Relaxed point defects in ZnSiO3 (C2/c)

Each is one defect in a periodic cell, named by the atoms that it adds and removes. Nearby atoms may have rearranged, and its site needn't be the most stable one. Unless it was free, the lattice is the bulk crystal's, which may come from another functional.

Si in place of one O atom (O47Si17Zn16, charge +5, atomic moments summing to 0.6 μB), loosely relaxed in r2SCAN:
80
Lattice="-9.7998 0 0.0223 -3.8957 0 9.846 -1.9479 9.2027 4.923" pbc="T T T"
Si -3.365 0.802 1.117
Si -6.229 0.692 1.604
O -6.502 2.216 1.93
Si -10.039 0.883 1.953
O -1.923 0.876 1.975
O -4.59 0.277 2.254
O -2.351 4.385 2.412
O -9.697 2.231 2.83
O -4.846 4.012 3.113
Si -9.106 3.67 3.52
Si -3.349 3.984 3.722
Zn -6.215 5.737 3.666
Zn -6.089 2.619 3.782
Zn -2.103 0.901 4.017
O -7.671 3.712 4.165
O -7.76 6.976 4.284
O -2.916 2.577 4.382
O -10.22 4.089 4.602
O -8.42 0.313 4.902
O -5.208 8.884 4.909
O -3.364 5.031 4.988
O -10.741 6.492 5.459
O -5.839 2.235 5.604
O -5.93 5.31 5.597
O -10.914 0.827 5.693
Si -10.228 5.032 5.944
Si -5.322 0.803 6.11
Zn -7.412 6.551 6.11
Zn -2.478 7.389 6.098
Si -9.346 0.751 6.188
Zn -7.373 3.476 6.165
Si -4.443 5.239 6.213
Zn -12.233 2.35 6.361
O -3.773 0.802 6.643
O -8.758 5.15 6.615
O -8.811 2.151 6.771
O -11.264 4.339 7.013
O -3.941 6.595 6.982
O -6.236 0.334 7.376
O -4.404 4.104 7.404
O -9.087 8.941 7.445
O -11.613 8.684 7.671
O -7.023 6.967 7.956
O -6.949 3.737 8.111
O -11.885 2.28 8.34
Zn -8.385 2.405 8.62
Si -11.265 3.748 8.571
Si -5.434 3.755 8.619
Zn -8.48 5.539 8.557
Si -6.501 8.346 8.553
Si -10.168 8.495 8.587
Zn -3.483 0.951 8.694
Zn -3.918 6.606 8.882
O -9.743 3.832 9.149
O -9.86 7.028 9.135
O -4.956 8.367 9.052
O -4.858 2.477 9.474
O -12.211 4.679 9.529
O -7.41 8.964 9.742
O -5.379 5.016 9.811
O -10.01 0.317 9.91
O -7.8 2.207 10.473
O -7.92 5.526 10.488
O -12.862 6.898 10.599
Si -12.14 5.499 10.952
Si -6.418 5.569 11.048
Zn -9.317 6.931 11.034
Zn -4.74 3.448 11.141
Zn -9.244 3.808 11.062
Zn -14.15 8.38 11.213
O -10.661 5.5 11.584
O -5.797 6.912 11.653
O -13.117 4.616 12.007
O -11.227 8.848 12.321
O -8.687 7.051 12.881
O -13.725 8.508 13.197
Zn -14.993 7.024 13.499
Si -8.149 8.436 13.497
Si -12.143 8.424 13.608
O -6.624 8.43 14.191

Si in place of one O atom (O47Si17Zn16, charge -1, atomic moments summing to 0.6 μB), loosely relaxed in r2SCAN:
80
Lattice="-9.7998 0 0.0223 -3.8957 0 9.846 -1.9479 9.2027 4.923" pbc="T T T"
O -6.357 0.079 0.122
O -9.009 0.349 0.653
Si -3.37 0.807 1.136
Si -7.472 0.478 1.252
Zn -10.007 2.073 1.254
O -1.862 0.825 1.741
Si -7.292 2.605 1.653
O -4.379 0.222 2.279
O -2.394 4.416 2.649
O -9.841 2.391 3.162
O -4.878 3.952 3.27
Si -9.273 3.836 3.636
Zn -1.484 1.016 3.686
Zn -6.273 2.449 3.683
Zn -6.348 5.535 3.725
Si -3.368 3.892 3.849
O -7.779 3.907 4.295
O -7.786 6.915 4.286
O -2.873 2.441 4.355
O -10.29 4.296 4.825
O -8.304 0.203 5.025
O -3.358 4.891 5.137
O -10.814 6.745 5.509
O -5.854 2.245 5.569
O -10.804 0.833 5.654
O -5.905 5.406 5.686
Si -5.345 0.796 6.052
Si -10.257 5.344 6.066
Zn -2.477 8.108 6.14
Si -9.278 0.744 6.221
Zn -12.179 2.204 6.227
Zn -7.31 3.594 6.185
Zn -7.356 6.751 6.159
Si -4.399 5.38 6.29
O -3.822 0.79 6.658
O -8.745 5.388 6.682
O -8.714 2.149 6.783
O -3.886 6.811 6.83
O -6.34 0.224 7.209
O -11.256 4.802 7.216
O -9.305 8.644 7.445
O -4.388 4.335 7.544
O -6.879 6.994 8.021
O -11.814 2.438 8.109
O -6.872 3.761 8.128
O -11.815 8.351 8.142
Si -6.335 8.437 8.502
Zn -3.421 0.942 8.608
Zn -8.342 2.45 8.635
Si -11.24 3.89 8.572
Zn -8.328 5.594 8.627
Si -5.357 3.784 8.735
Zn -13.21 7.023 8.704
Si -10.291 8.331 8.706
O -9.683 3.891 9.082
O -4.823 8.456 9.107
O -4.777 2.373 9.267
O -9.748 6.929 9.285
O -12.23 4.704 9.59
O -7.317 9.007 9.675
O -5.365 4.822 9.999
O -7.824 2.24 10.478
O -7.875 5.349 10.594
O -12.848 6.917 10.579
Si -12.258 5.487 11.045
Zn -9.127 3.69 11.125
Zn -9.294 6.776 11.119
Zn -4.454 8.269 11.059
Si -6.343 5.378 11.175
O -5.864 6.841 11.644
O -10.77 5.594 11.659
O -13.249 4.911 12.229
O -11.225 8.897 12.404
O -8.85 6.995 12.95
O -13.738 8.375 13.002
Si -8.296 8.422 13.427
Zn -5.356 7.026 13.5
Si -12.211 8.326 13.571
O -6.794 8.339 14.004
O -9.254 9.029 14.597

Si in place of one Zn atom (O48Si17Zn15, charge +2), loosely relaxed in r2SCAN:
80
Lattice="-9.7998 0 0.0223 -3.8957 0 9.846 -1.9479 9.2027 4.923" pbc="T T T"
O -8.962 1.004 0.786
Si -3.418 0.844 1.119
Si -0.49 1.896 1.228
Si -7.359 0.844 1.36
O -1.814 0.998 1.69
O -6.798 2.246 1.863
O -4.306 0.279 2.343
O -2.435 4.469 2.589
O -9.868 2.554 2.671
O -4.918 3.831 3.167
Si -9.281 3.867 3.509
Zn -6.305 2.471 3.71
Si -3.393 3.82 3.746
Zn -6.267 5.627 3.71
Zn -1.643 0.793 3.761
O -2.824 2.381 4.229
O -7.816 3.704 4.158
O -7.723 7.024 4.338
O -10.285 4.202 4.749
O -5.29 8.978 4.832
O -8.391 0.262 5.025
O -3.407 4.735 5.11
O -10.76 6.656 5.492
O -5.885 2.219 5.557
O -10.859 0.816 5.674
O -5.937 5.274 5.662
Si -10.241 5.216 6.042
Si -5.341 0.794 6.074
Zn -2.433 2.236 6.148
Zn -7.335 3.565 6.159
Zn -7.333 6.677 6.163
Zn -2.435 7.773 6.152
Si -9.328 0.794 6.25
Si -4.428 5.216 6.283
O -3.809 0.817 6.649
O -8.732 5.275 6.66
O -8.784 2.218 6.767
O -3.908 6.654 6.835
O -11.262 4.738 7.215
O -6.278 0.264 7.299
O -9.383 8.978 7.493
O -4.385 4.2 7.575
O -6.948 7.024 7.988
O -11.88 8.421 8.038
O -11.846 2.382 8.092
O -6.857 3.71 8.164
Si -6.367 8.427 8.52
Zn -13.018 0.791 8.558
Zn -8.365 2.473 8.613
Si -11.277 3.821 8.577
Zn -8.401 5.621 8.615
Zn -3.469 6.939 8.668
Si -10.359 8.431 8.687
Si -5.393 3.876 8.815
O -4.832 8.386 9.105
O -9.753 3.829 9.157
O -9.807 7.012 9.219
O -4.808 2.569 9.662
O -12.236 4.469 9.734
O -7.328 8.983 9.708
O -5.378 5.052 9.935
O -10.369 0.278 9.98
O -7.875 2.246 10.461
O -7.905 5.448 10.545
O -12.698 6.922 10.502
Si -12.178 5.485 11.025
Zn -9.283 3.695 11.085
Si -6.391 5.488 11.146
Zn -9.288 6.836 11.087
Zn -4.385 8.23 11.071
O -10.664 5.444 11.627
O -5.87 6.924 11.673
O -13.19 5.041 12.233
O -11.239 8.984 12.463
O -8.759 7.014 12.951
O -13.735 8.385 13.062
Zn -15.101 6.939 13.507
Si -8.208 8.433 13.485
Si -12.2 8.426 13.649
O -6.687 8.421 14.134
